Relaxed structures from a DFT study of an adatom of I on free-standing monolayer 2H-MoS2

They can include metastable forms and reference structures, such as a clean host or a free molecule. Learned potentials proposed many of the starting structures, and made any amorphous part.

A slab (IMo36S72, charge +2, net moment 1 μB), relaxed in r2SCAN+rVV10:
109
Lattice="19.0338 0 0 -9.5169 16.4837 0 0 0 19" pbc="T T F"
S -0.004 1.833 6.791
S 3.177 1.833 6.792
S 6.343 1.829 6.79
S 9.516 1.832 6.782
S 12.689 1.832 6.78
S 15.863 1.83 6.787
S -1.588 4.578 6.784
S 1.586 4.572 6.789
S 4.76 4.577 6.785
S 7.931 4.577 6.782
S 11.103 4.578 6.78
S 14.275 4.577 6.78
S -3.174 7.325 6.782
S -0.001 7.323 6.784
S 3.174 7.322 6.784
S 6.347 7.324 6.783
S 9.519 7.326 6.783
S 12.688 7.326 6.782
S -4.76 10.072 6.787
S -1.59 10.074 6.785
S 1.586 10.073 6.784
S 4.762 10.073 6.784
S 7.933 10.072 6.786
S 11.104 10.074 6.791
S -6.344 12.815 6.795
S -3.178 12.823 6.792
S -0.003 12.822 6.785
S 3.174 12.822 6.784
S 6.35 12.823 6.789
S 9.518 12.814 6.793
S -7.93 15.567 6.834
S -4.754 15.569 6.794
S -1.586 15.569 6.787
S 1.586 15.569 6.782
S 4.758 15.569 6.784
S 7.926 15.569 6.791
Mo 6.352 -0.001 8.348
Mo 9.518 0.002 8.338
Mo 12.688 0.002 8.336
Mo 15.854 -0.001 8.345
Mo 1.586 2.744 8.349
Mo 7.933 2.748 8.339
Mo 11.103 2.748 8.334
Mo 14.273 2.748 8.337
Mo -1.59 2.753 8.345
Mo 4.762 2.753 8.347
Mo -0.002 5.493 8.339
Mo 3.174 5.493 8.34
Mo 6.348 5.494 8.337
Mo 9.518 5.493 8.335
Mo 12.688 5.493 8.335
Mo 15.859 5.494 8.336
Mo -1.588 8.24 8.337
Mo 1.586 8.239 8.336
Mo 4.76 8.24 8.337
Mo 7.932 8.238 8.338
Mo 11.103 8.238 8.34
Mo 14.274 8.238 8.338
Mo -6.34 10.982 8.349
Mo -3.174 10.987 8.343
Mo -0.001 10.989 8.337
Mo 3.174 10.989 8.336
Mo 6.347 10.987 8.34
Mo 9.513 10.982 8.348
Mo -1.586 13.738 8.342
Mo 1.586 13.738 8.337
Mo 4.759 13.738 8.339
Mo 7.933 13.737 8.349
Mo 3.207 0.019 8.364
Mo 18.999 0.019 8.362
Mo -4.76 13.737 8.352
Mo 11.103 13.696 8.364
S -7.932 15.568 9.83
S 6.353 1.836 9.9
S 9.52 1.833 9.891
S 12.687 1.833 9.89
S 15.853 1.836 9.897
S -0.013 1.851 9.907
S 3.184 1.852 9.909
S -1.591 4.587 9.895
S 1.586 4.582 9.897
S 4.764 4.587 9.896
S 7.934 4.58 9.891
S 11.103 4.578 9.889
S 14.272 4.579 9.89
S -3.174 7.324 9.891
S 0 7.325 9.89
S 3.173 7.326 9.89
S 6.346 7.324 9.891
S 9.517 7.321 9.892
S 12.689 7.321 9.892
S -4.753 10.063 9.899
S -1.585 10.071 9.892
S 1.587 10.072 9.888
S 4.758 10.072 9.891
S 7.925 10.064 9.897
S 11.103 10.062 9.901
S -6.334 12.799 9.911
S -3.169 12.818 9.9
S 0.002 12.82 9.892
S 3.172 12.82 9.89
S 6.341 12.818 9.897
S 9.505 12.799 9.909
S -4.735 15.568 9.91
S -1.575 15.568 9.898
S 1.587 15.569 9.89
S 4.748 15.568 9.895
S 7.907 15.568 9.907
I -7.936 15.57 12.22

A slab (IMo36S72, charge +1), relaxed in r2SCAN+rVV10:
109
Lattice="19.0338 0 0 -9.5169 16.4837 0 0 0 19" pbc="T T F"
S -0.005 1.836 6.794
S 3.178 1.836 6.794
S 6.345 1.831 6.79
S 9.517 1.832 6.78
S 12.688 1.832 6.78
S 15.86 1.832 6.789
S -1.588 4.58 6.785
S 1.586 4.575 6.791
S 4.761 4.581 6.786
S 7.932 4.578 6.78
S 11.103 4.578 6.778
S 14.274 4.578 6.78
S -3.173 7.325 6.78
S 0 7.324 6.782
S 3.173 7.325 6.782
S 6.346 7.326 6.781
S 9.518 7.325 6.78
S 12.689 7.325 6.78
S -4.758 10.07 6.785
S -1.587 10.073 6.781
S 1.587 10.073 6.781
S 4.76 10.074 6.782
S 7.931 10.071 6.785
S 11.104 10.073 6.789
S -6.342 12.814 6.793
S -3.173 12.821 6.789
S 0 12.821 6.782
S 3.173 12.821 6.782
S 6.347 12.823 6.789
S 9.515 12.813 6.792
S -7.93 15.568 6.827
S -4.752 15.569 6.792
S -1.583 15.568 6.786
S 1.586 15.568 6.781
S 4.756 15.569 6.786
S 7.924 15.57 6.793
Mo 9.52 0.002 8.339
Mo 12.686 0.002 8.339
Mo 15.852 0 8.348
Mo 7.934 2.749 8.34
Mo 11.103 2.748 8.336
Mo 14.271 2.749 8.34
Mo -1.591 2.755 8.348
Mo 4.763 2.756 8.348
Mo -0.002 5.496 8.342
Mo 3.175 5.496 8.343
Mo 6.349 5.496 8.339
Mo 9.518 5.494 8.336
Mo 12.688 5.494 8.336
Mo 15.858 5.495 8.338
Mo -1.587 8.241 8.338
Mo 1.586 8.241 8.338
Mo 4.76 8.241 8.338
Mo 7.932 8.238 8.339
Mo 11.103 8.238 8.339
Mo 14.275 8.238 8.338
Mo -6.338 10.982 8.348
Mo -3.172 10.986 8.342
Mo 0 10.989 8.338
Mo 3.173 10.989 8.338
Mo 6.345 10.987 8.342
Mo 9.512 10.981 8.347
Mo -4.757 13.735 8.349
Mo -1.583 13.736 8.342
Mo 1.586 13.737 8.338
Mo 4.756 13.737 8.342
Mo -3.163 16.482 8.348
Mo 3.207 0.02 8.363
Mo 19.001 0.019 8.363
Mo 1.586 2.747 8.352
Mo 7.931 13.736 8.351
Mo 11.103 13.697 8.361
S -7.928 15.566 9.818
S 6.354 1.836 9.901
S 9.52 1.833 9.895
S 12.685 1.834 9.895
S 15.85 1.837 9.901
S -0.013 1.854 9.91
S 3.186 1.852 9.909
S -1.592 4.589 9.899
S 1.586 4.587 9.902
S 4.765 4.59 9.9
S 7.935 4.58 9.895
S 11.103 4.578 9.893
S 14.271 4.58 9.895
S -3.173 7.325 9.895
S 0 7.329 9.896
S 3.173 7.329 9.896
S 6.346 7.326 9.895
S 9.518 7.322 9.895
S 12.689 7.321 9.895
S -4.751 10.062 9.899
S -1.583 10.071 9.895
S 1.587 10.073 9.893
S 4.757 10.072 9.896
S 7.925 10.063 9.899
S 11.104 10.061 9.901
S -6.332 12.8 9.907
S -3.166 12.816 9.901
S 0.003 12.819 9.896
S 3.17 12.819 9.896
S 6.339 12.817 9.901
S 9.505 12.798 9.908
S -4.733 15.568 9.909
S -1.574 15.567 9.899
S 1.586 15.568 9.895
S 4.746 15.567 9.899
S 7.904 15.567 9.909
I -7.919 15.563 12.222

A slab (IMo36S72, charge +1, net moment 2 μB), relaxed in r2SCAN+rVV10:
109
Lattice="19.0338 0 0 -9.5169 16.4837 0 0 0 19" pbc="T T F"
S -0.005 1.832 6.563
S 3.17 1.832 6.564
S 6.342 1.83 6.568
S 9.513 1.829 6.569
S 12.685 1.829 6.569
S 15.859 1.83 6.567
S -1.59 4.577 6.568
S 1.583 4.576 6.569
S 4.755 4.577 6.568
S 7.927 4.576 6.569
S 11.1 4.576 6.569
S 14.272 4.576 6.569
S -3.175 7.324 6.569
S -0.003 7.323 6.57
S 3.169 7.323 6.571
S 6.341 7.324 6.57
S 9.513 7.323 6.568
S 12.686 7.324 6.568
S -4.761 10.07 6.567
S -1.59 10.071 6.57
S 1.583 10.071 6.571
S 4.755 10.071 6.571
S 7.926 10.07 6.568
S 11.1 10.071 6.567
S -6.346 12.816 6.562
S -3.176 12.819 6.568
S -0.004 12.818 6.57
S 3.169 12.818 6.571
S 6.342 12.819 6.569
S 9.512 12.816 6.561
S -7.934 15.566 6.562
S -4.758 15.566 6.563
S -1.589 15.566 6.568
S 1.583 15.565 6.57
S 4.754 15.565 6.568
S 7.924 15.565 6.562
Mo 3.178 0.002 8.115
Mo 19.023 0 8.115
Mo 1.581 2.743 8.121
Mo 4.756 2.745 8.122
Mo 7.929 2.745 8.123
Mo 11.099 2.746 8.123
Mo 14.272 2.744 8.122
Mo 17.446 2.746 8.121
Mo -0.004 5.49 8.124
Mo 3.17 5.491 8.124
Mo 6.34 5.492 8.123
Mo 9.514 5.491 8.122
Mo 12.687 5.493 8.122
Mo 15.857 5.493 8.123
Mo -1.589 8.24 8.124
Mo 1.581 8.239 8.125
Mo 4.755 8.238 8.124
Mo 7.929 8.24 8.123
Mo 11.099 8.24 8.121
Mo 14.272 8.239 8.122
Mo -3.178 10.988 8.123
Mo -0.004 10.986 8.124
Mo 3.17 10.987 8.124
Mo 6.341 10.988 8.123
Mo 9.513 10.985 8.119
Mo 12.688 10.987 8.12
Mo -4.764 13.734 8.12
Mo -1.589 13.735 8.123
Mo 1.581 13.735 8.124
Mo 4.756 13.733 8.123
Mo 7.932 13.737 8.12
Mo 11.098 13.726 8.114
Mo -3.175 16.482 8.121
Mo -0.004 16.48 8.123
Mo 3.17 16.482 8.123
Mo 6.34 16.482 8.12
S -7.937 15.563 9.64
S -0.005 1.828 9.677
S 3.17 1.83 9.677
S 6.341 1.829 9.677
S 9.513 1.829 9.676
S 12.686 1.829 9.676
S 15.859 1.829 9.675
S -1.59 4.576 9.677
S 1.583 4.573 9.677
S 4.755 4.575 9.678
S 7.927 4.576 9.677
S 11.1 4.577 9.676
S 14.272 4.576 9.676
S -3.176 7.324 9.676
S -0.004 7.322 9.678
S 3.169 7.322 9.678
S 6.342 7.323 9.677
S 9.514 7.324 9.676
S 12.685 7.324 9.676
S -4.763 10.071 9.676
S -1.591 10.072 9.677
S 1.582 10.071 9.678
S 4.756 10.071 9.677
S 7.929 10.072 9.676
S 11.1 10.072 9.674
S -6.35 12.817 9.676
S -3.179 12.82 9.676
S -0.005 12.819 9.677
S 3.169 12.819 9.677
S 6.345 12.82 9.676
S 9.516 12.817 9.675
S -4.76 15.566 9.676
S -1.59 15.566 9.677
S 1.583 15.566 9.677
S 4.756 15.566 9.676
S 7.927 15.568 9.675
I -8.237 15.392 12.439

A slab (IMo36S72, net moment 1 μB), relaxed in r2SCAN+rVV10:
109
Lattice="19.0338 0 0 -9.5169 16.4837 0 0 0 19" pbc="T T F"
S -7.93 15.568 6.549
S -0.001 1.835 6.55
S 3.174 1.835 6.55
S 6.346 1.832 6.554
S 9.517 1.832 6.554
S 12.689 1.832 6.554
S 15.861 1.832 6.554
S -1.586 4.58 6.554
S 1.587 4.579 6.555
S 4.759 4.58 6.555
S 7.931 4.579 6.555
S 11.103 4.579 6.555
S 14.275 4.579 6.554
S -3.172 7.326 6.555
S 0.001 7.326 6.556
S 3.173 7.326 6.556
S 6.345 7.326 6.556
S 9.517 7.326 6.555
S 12.69 7.326 6.555
S -4.757 10.072 6.555
S -1.585 10.073 6.556
S 1.587 10.073 6.556
S 4.759 10.073 6.556
S 7.93 10.072 6.555
S 11.103 10.072 6.555
S -6.342 12.817 6.551
S -3.172 12.82 6.555
S 0.001 12.82 6.555
S 3.172 12.82 6.555
S 6.345 12.82 6.555
S 9.515 12.817 6.551
S -4.754 15.567 6.55
S -1.584 15.567 6.554
S 1.586 15.567 6.555
S 4.757 15.567 6.554
S 7.927 15.567 6.55
Mo 3.18 0.004 8.104
Mo 6.346 -0.001 8.109
Mo 9.518 0 8.11
Mo 12.689 0 8.11
Mo 15.86 -0.001 8.109
Mo 19.027 0.004 8.104
Mo -1.586 2.749 8.109
Mo 1.587 2.746 8.109
Mo 4.759 2.749 8.109
Mo 7.931 2.747 8.11
Mo 11.103 2.747 8.11
Mo 14.275 2.747 8.11
Mo -3.172 5.495 8.11
Mo 0 5.494 8.111
Mo 3.173 5.494 8.111
Mo 6.345 5.495 8.111
Mo 9.517 5.494 8.111
Mo 12.69 5.494 8.111
Mo -4.758 8.241 8.111
Mo -1.586 8.242 8.111
Mo 1.587 8.242 8.112
Mo 4.759 8.242 8.112
Mo 7.931 8.241 8.111
Mo 11.103 8.241 8.111
Mo -6.343 10.988 8.11
Mo -3.172 10.989 8.111
Mo 0 10.989 8.112
Mo 3.173 10.989 8.112
Mo 6.345 10.989 8.111
Mo 9.516 10.988 8.11
Mo -4.759 13.737 8.109
Mo -1.586 13.737 8.111
Mo 1.587 13.736 8.111
Mo 4.759 13.736 8.111
Mo 7.932 13.737 8.109
Mo 11.104 13.728 8.105
S -7.93 15.568 9.623
S -0.001 1.833 9.666
S 3.175 1.833 9.666
S 6.345 1.831 9.666
S 9.517 1.832 9.666
S 12.69 1.832 9.666
S 15.862 1.832 9.665
S -1.586 4.579 9.666
S 1.587 4.577 9.666
S 4.759 4.579 9.667
S 7.931 4.578 9.667
S 11.104 4.578 9.666
S 14.276 4.578 9.666
S -3.172 7.326 9.667
S 0 7.326 9.667
S 3.173 7.326 9.668
S 6.345 7.326 9.667
S 9.518 7.326 9.667
S 12.69 7.326 9.667
S -4.758 10.073 9.667
S -1.586 10.073 9.667
S 1.587 10.073 9.667
S 4.759 10.074 9.668
S 7.931 10.073 9.667
S 11.104 10.073 9.666
S -6.344 12.818 9.666
S -3.173 12.821 9.666
S 0 12.821 9.667
S 3.173 12.821 9.667
S 6.346 12.821 9.666
S 9.517 12.818 9.666
S -4.756 15.569 9.666
S -1.585 15.568 9.666
S 1.587 15.568 9.666
S 4.758 15.568 9.666
S 7.929 15.569 9.666
I -7.903 15.551 12.451

A slab (IMo36S72, charge +1), relaxed in HSE06:
109
Lattice="18.902 0 0 -9.451 16.3696 0 0 0 19" pbc="T T F"
S -0.005 1.822 6.81
S 3.156 1.823 6.81
S 6.301 1.819 6.802
S 9.451 1.82 6.792
S 12.601 1.82 6.791
S 15.751 1.819 6.802
S -1.577 4.548 6.798
S 1.575 4.543 6.803
S 4.727 4.549 6.798
S 7.877 4.546 6.792
S 11.026 4.547 6.789
S 14.176 4.547 6.792
S -3.151 7.275 6.792
S 0 7.274 6.794
S 3.151 7.274 6.794
S 6.302 7.275 6.792
S 9.452 7.275 6.792
S 12.601 7.275 6.792
S -4.725 10.001 6.798
S -1.576 10.004 6.794
S 1.576 10.004 6.792
S 4.727 10.004 6.794
S 7.876 10.001 6.798
S 11.027 10.004 6.802
S -6.299 12.725 6.809
S -3.153 12.733 6.803
S -0.001 12.733 6.794
S 3.152 12.733 6.794
S 6.304 12.734 6.803
S 9.451 12.725 6.809
S -4.719 15.462 6.809
S -1.573 15.461 6.798
S 1.575 15.461 6.792
S 4.724 15.461 6.798
S 7.87 15.463 6.81
S -7.875 15.46 6.855
Mo 9.454 0.002 8.342
Mo 12.598 0.002 8.342
Mo 7.879 2.73 8.343
Mo 11.026 2.729 8.339
Mo 14.173 2.73 8.343
Mo -0.002 5.458 8.346
Mo 3.153 5.458 8.346
Mo 6.304 5.458 8.342
Mo 9.452 5.456 8.339
Mo 12.6 5.456 8.339
Mo 15.749 5.458 8.342
Mo -1.575 8.184 8.341
Mo 1.575 8.185 8.341
Mo 4.726 8.185 8.341
Mo 7.876 8.181 8.342
Mo 11.027 8.181 8.344
Mo 14.177 8.181 8.342
Mo -3.149 10.91 8.346
Mo 0 10.913 8.341
Mo 3.151 10.913 8.341
Mo 6.301 10.911 8.346
Mo -1.572 13.642 8.346
Mo 1.575 13.642 8.341
Mo 4.723 13.642 8.346
Mo 3.186 0.021 8.373
Mo 6.311 -0.001 8.353
Mo 15.742 -0.001 8.354
Mo 18.867 0.02 8.375
Mo -1.58 2.737 8.354
Mo 1.575 2.729 8.359
Mo 4.73 2.738 8.354
Mo -6.294 10.905 8.354
Mo 9.446 10.905 8.354
Mo -4.724 13.641 8.357
Mo 7.876 13.641 8.358
Mo 11.027 13.6 8.373
S -7.874 15.459 9.831
S -0.014 1.845 9.909
S 3.165 1.844 9.909
S 6.312 1.825 9.898
S 9.455 1.821 9.89
S 12.597 1.821 9.89
S 15.74 1.826 9.898
S 7.88 4.549 9.89
S 11.026 4.547 9.888
S 14.172 4.549 9.89
S -1.582 4.56 9.896
S 1.575 4.557 9.898
S 4.732 4.56 9.896
S -3.15 7.275 9.89
S 0 7.279 9.891
S 3.151 7.279 9.891
S 6.301 7.275 9.89
S 9.451 7.27 9.89
S 12.602 7.27 9.89
S -4.717 9.991 9.896
S -1.572 10.002 9.891
S 1.576 10.004 9.889
S 4.723 10.002 9.891
S 7.869 9.992 9.896
S 11.027 9.99 9.898
S -6.285 12.708 9.908
S -3.142 12.727 9.897
S 0.004 12.73 9.891
S 3.147 12.73 9.891
S 6.293 12.727 9.898
S 9.436 12.707 9.908
S -4.696 15.459 9.909
S -1.561 15.459 9.895
S 1.575 15.46 9.89
S 4.711 15.459 9.895
S 7.846 15.459 9.909
I -7.866 15.455 12.211

A slab (IMo36S72, net moment 1 μB), relaxed in HSE06:
109
Lattice="18.902 0 0 -9.451 16.3696 0 0 0 19" pbc="T T F"
S 0 1.819 6.51
S 3.151 1.819 6.511
S 6.301 1.818 6.509
S 9.451 1.818 6.508
S 12.602 1.818 6.507
S 15.752 1.818 6.509
S -1.575 4.547 6.508
S 1.576 4.546 6.51
S 4.726 4.547 6.509
S 7.876 4.547 6.508
S 11.026 4.547 6.507
S 14.177 4.547 6.507
S -3.15 7.275 6.508
S 0 7.275 6.509
S 3.151 7.275 6.509
S 6.301 7.275 6.508
S 9.451 7.275 6.508
S 12.602 7.275 6.508
S -4.725 10.003 6.509
S -1.575 10.004 6.509
S 1.575 10.003 6.509
S 4.726 10.004 6.509
S 7.876 10.003 6.509
S 11.027 10.004 6.51
S -6.3 12.731 6.511
S -3.151 12.732 6.511
S 0 12.732 6.509
S 3.151 12.732 6.509
S 6.302 12.732 6.51
S 9.452 12.731 6.511
S -7.875 15.46 6.517
S -4.725 15.46 6.511
S -1.575 15.46 6.509
S 1.575 15.46 6.508
S 4.726 15.459 6.508
S 7.876 15.46 6.51
Mo 3.157 0.003 8.062
Mo 6.303 -0.001 8.058
Mo 9.452 0 8.056
Mo 12.601 0 8.055
Mo 15.751 -0.001 8.057
Mo 18.896 0.003 8.061
Mo -1.575 2.729 8.057
Mo 1.575 2.727 8.059
Mo 4.726 2.729 8.057
Mo 7.877 2.728 8.056
Mo 11.027 2.728 8.055
Mo 14.176 2.728 8.055
Mo -3.15 5.456 8.055
Mo 0 5.456 8.056
Mo 3.151 5.456 8.057
Mo 6.301 5.456 8.056
Mo 9.451 5.456 8.055
Mo 12.602 5.456 8.055
Mo -4.725 8.184 8.056
Mo -1.575 8.184 8.056
Mo 1.576 8.184 8.056
Mo 4.726 8.184 8.056
Mo 7.876 8.184 8.056
Mo 11.027 8.184 8.056
Mo -6.299 10.912 8.058
Mo -3.15 10.912 8.057
Mo 0 10.913 8.056
Mo 3.151 10.913 8.056
Mo 6.301 10.912 8.057
Mo 9.45 10.912 8.058
Mo -4.726 13.641 8.059
Mo -1.574 13.641 8.057
Mo 1.576 13.641 8.056
Mo 4.726 13.641 8.057
Mo 7.877 13.641 8.059
Mo 11.027 13.634 8.062
S -0.003 1.824 9.608
S 3.154 1.824 9.608
S 6.303 1.82 9.605
S 9.452 1.819 9.603
S 12.601 1.819 9.603
S 15.75 1.819 9.604
S -1.576 4.548 9.604
S 1.575 4.548 9.605
S 4.727 4.549 9.604
S 7.877 4.547 9.603
S 11.027 4.547 9.603
S 14.176 4.547 9.603
S -3.15 7.275 9.603
S 0 7.275 9.604
S 3.151 7.275 9.604
S 6.301 7.275 9.604
S 9.451 7.274 9.603
S 12.602 7.274 9.603
S -4.724 10.001 9.605
S -1.574 10.003 9.604
S 1.576 10.003 9.604
S 4.726 10.003 9.604
S 7.875 10.002 9.605
S 11.026 10.001 9.605
S -6.297 12.726 9.608
S -3.149 12.731 9.606
S 0.001 12.731 9.604
S 3.15 12.732 9.604
S 6.3 12.731 9.605
S 9.448 12.727 9.608
S -7.876 15.46 9.586
S -4.719 15.46 9.608
S -1.573 15.46 9.605
S 1.576 15.46 9.603
S 4.724 15.46 9.604
S 7.87 15.46 9.608
I -7.873 15.468 12.493

A slab (IMo36S72, charge -1), relaxed in r2SCAN+rVV10:
109
Lattice="19.0338 0 0 -9.5169 16.4837 0 0 0 19" pbc="T T F"
S -0.009 1.828 6.522
S 3.17 1.829 6.519
S 6.346 1.83 6.522
S 9.519 1.83 6.525
S 12.692 1.829 6.526
S 15.869 1.829 6.527
S -1.588 4.572 6.534
S 1.581 4.579 6.521
S 4.758 4.578 6.521
S 7.933 4.578 6.525
S 11.106 4.578 6.528
S 14.279 4.579 6.528
S -3.171 7.323 6.532
S -0.003 7.323 6.529
S 3.17 7.327 6.523
S 6.344 7.326 6.523
S 9.519 7.326 6.526
S 12.692 7.326 6.529
S -4.757 10.072 6.528
S -1.586 10.072 6.528
S 1.585 10.073 6.525
S 4.756 10.075 6.522
S 7.931 10.074 6.522
S 11.105 10.073 6.525
S -6.345 12.822 6.525
S -3.172 12.82 6.525
S 0.001 12.82 6.526
S 3.174 12.824 6.526
S 6.343 12.824 6.52
S 9.519 12.823 6.52
S -7.938 15.571 6.527
S -4.761 15.567 6.524
S -1.585 15.567 6.524
S 1.59 15.568 6.528
S 4.765 15.573 6.531
S 7.93 15.578 6.522
Mo 3.169 0.001 8.079
Mo 6.344 -0.001 8.078
Mo 9.518 -0.002 8.081
Mo 12.693 0.001 8.084
Mo 15.871 0.005 8.092
Mo 19.025 0.005 8.089
Mo 1.581 2.744 8.068
Mo 4.758 2.746 8.074
Mo 7.931 2.745 8.079
Mo 11.105 2.745 8.081
Mo 14.281 2.744 8.075
Mo 17.449 2.738 8.094
Mo -3.172 5.491 8.088
Mo 0 5.491 8.084
Mo 3.171 5.494 8.076
Mo 6.344 5.494 8.077
Mo 9.518 5.494 8.082
Mo 12.691 5.494 8.084
Mo -4.757 8.241 8.085
Mo -1.586 8.241 8.085
Mo 1.585 8.241 8.081
Mo 4.757 8.243 8.078
Mo 7.931 8.242 8.078
Mo 11.104 8.242 8.082
Mo -6.344 10.99 8.081
Mo -3.172 10.989 8.082
Mo 0 10.989 8.082
Mo 3.172 10.99 8.079
Mo 6.345 10.991 8.075
Mo 9.517 10.991 8.076
Mo -7.933 13.738 8.08
Mo -4.758 13.736 8.08
Mo -1.586 13.736 8.08
Mo 1.587 13.736 8.082
Mo 4.761 13.738 8.081
Mo 7.931 13.743 8.068
S 3.167 1.833 9.632
S 6.341 1.83 9.633
S 9.518 1.83 9.637
S 12.695 1.832 9.639
S -1.584 4.573 9.648
S 1.587 4.572 9.634
S 4.756 4.577 9.63
S 7.929 4.578 9.635
S 11.104 4.577 9.638
S 14.277 4.572 9.641
S -3.171 7.324 9.642
S 0.001 7.324 9.639
S 3.172 7.324 9.634
S 6.344 7.326 9.633
S 9.516 7.327 9.636
S 12.69 7.325 9.64
S -4.759 10.075 9.638
S -1.585 10.075 9.639
S 1.587 10.073 9.636
S 4.76 10.075 9.633
S 7.93 10.077 9.632
S 11.101 10.077 9.636
S -6.346 12.823 9.635
S -3.172 12.822 9.636
S 0 12.821 9.637
S 3.175 12.822 9.636
S 6.35 12.824 9.633
S 9.513 12.825 9.633
S -7.934 15.57 9.641
S -4.761 15.569 9.634
S -1.587 15.568 9.635
S 1.588 15.568 9.638
S 4.764 15.569 9.644
S -0.001 1.829 9.654
S 15.866 1.828 9.657
S 7.932 15.571 9.653
I 17.459 0.905 12.481

A slab (IMo36S72, charge -1), relaxed in HSE06:
109
Lattice="18.902 0 0 -9.451 16.3696 0 0 0 19" pbc="T T F"
S -0.009 1.814 6.504
S 3.147 1.816 6.498
S 6.3 1.816 6.498
S 9.452 1.816 6.499
S 12.605 1.816 6.499
S 15.761 1.814 6.505
S -1.575 4.538 6.509
S 1.57 4.546 6.499
S 4.724 4.546 6.497
S 7.876 4.546 6.497
S 11.029 4.546 6.498
S 14.181 4.546 6.5
S -3.148 7.272 6.504
S -0.002 7.273 6.504
S 3.147 7.276 6.499
S 6.3 7.276 6.497
S 9.453 7.276 6.497
S 12.604 7.276 6.499
S -4.724 10.004 6.502
S -1.575 10.003 6.504
S 1.574 10.004 6.502
S 4.724 10.006 6.499
S 7.876 10.006 6.497
S 11.028 10.006 6.499
S -6.302 12.735 6.503
S -3.15 12.732 6.503
S 0.001 12.732 6.504
S 3.152 12.735 6.503
S 6.3 12.737 6.499
S 9.452 12.736 6.499
S -7.884 15.465 6.508
S -4.729 15.46 6.503
S -1.575 15.459 6.502
S 1.579 15.46 6.504
S 4.734 15.465 6.509
S 7.876 15.471 6.504
Mo 6.3 -0.001 8.048
Mo 9.452 -0.001 8.048
Mo 1.569 2.725 8.04
Mo 4.724 2.728 8.044
Mo 7.876 2.727 8.045
Mo 11.028 2.727 8.045
Mo 14.183 2.725 8.041
Mo 3.149 5.456 8.044
Mo 6.3 5.456 8.043
Mo 9.452 5.456 8.044
Mo 12.603 5.456 8.045
Mo -4.724 8.185 8.049
Mo 1.574 8.184 8.048
Mo 4.724 8.185 8.045
Mo 7.876 8.186 8.043
Mo 11.027 8.186 8.045
Mo -6.3 10.914 8.048
Mo 3.15 10.914 8.048
Mo 6.301 10.915 8.044
Mo 9.451 10.915 8.044
Mo 7.876 13.648 8.04
Mo 3.148 0.001 8.05
Mo 12.604 0.001 8.051
Mo 15.76 0.005 8.064
Mo 18.894 0.005 8.063
Mo 17.327 2.719 8.064
Mo -3.15 5.454 8.052
Mo 0 5.454 8.051
Mo -1.575 8.184 8.051
Mo -3.15 10.913 8.051
Mo 0 10.913 8.051
Mo -7.878 13.643 8.051
Mo -4.726 13.642 8.05
Mo -1.575 13.641 8.05
Mo 1.576 13.642 8.051
Mo 4.728 13.643 8.051
S -0.002 1.817 9.619
S 3.146 1.821 9.595
S 6.299 1.82 9.593
S 9.453 1.82 9.593
S 12.606 1.821 9.595
S 15.755 1.817 9.619
S -1.575 4.545 9.606
S 1.575 4.541 9.595
S 4.724 4.546 9.59
S 7.876 4.547 9.591
S 11.027 4.546 9.591
S 14.177 4.542 9.596
S -3.15 7.273 9.598
S 0 7.273 9.598
S 3.15 7.273 9.593
S 6.301 7.275 9.59
S 9.451 7.275 9.591
S 12.601 7.274 9.594
S -4.726 10.004 9.597
S -1.575 10.003 9.598
S 1.576 10.003 9.596
S 4.727 10.005 9.593
S 7.876 10.005 9.59
S 11.025 10.005 9.593
S -6.302 12.733 9.597
S -3.151 12.732 9.598
S 0.001 12.732 9.598
S 3.153 12.733 9.597
S 6.306 12.735 9.595
S 9.447 12.735 9.595
S -7.878 15.461 9.604
S -4.727 15.462 9.597
S -1.575 15.461 9.596
S 1.577 15.461 9.598
S 4.728 15.461 9.605
S 7.876 15.463 9.619
I 17.33 0.905 12.503
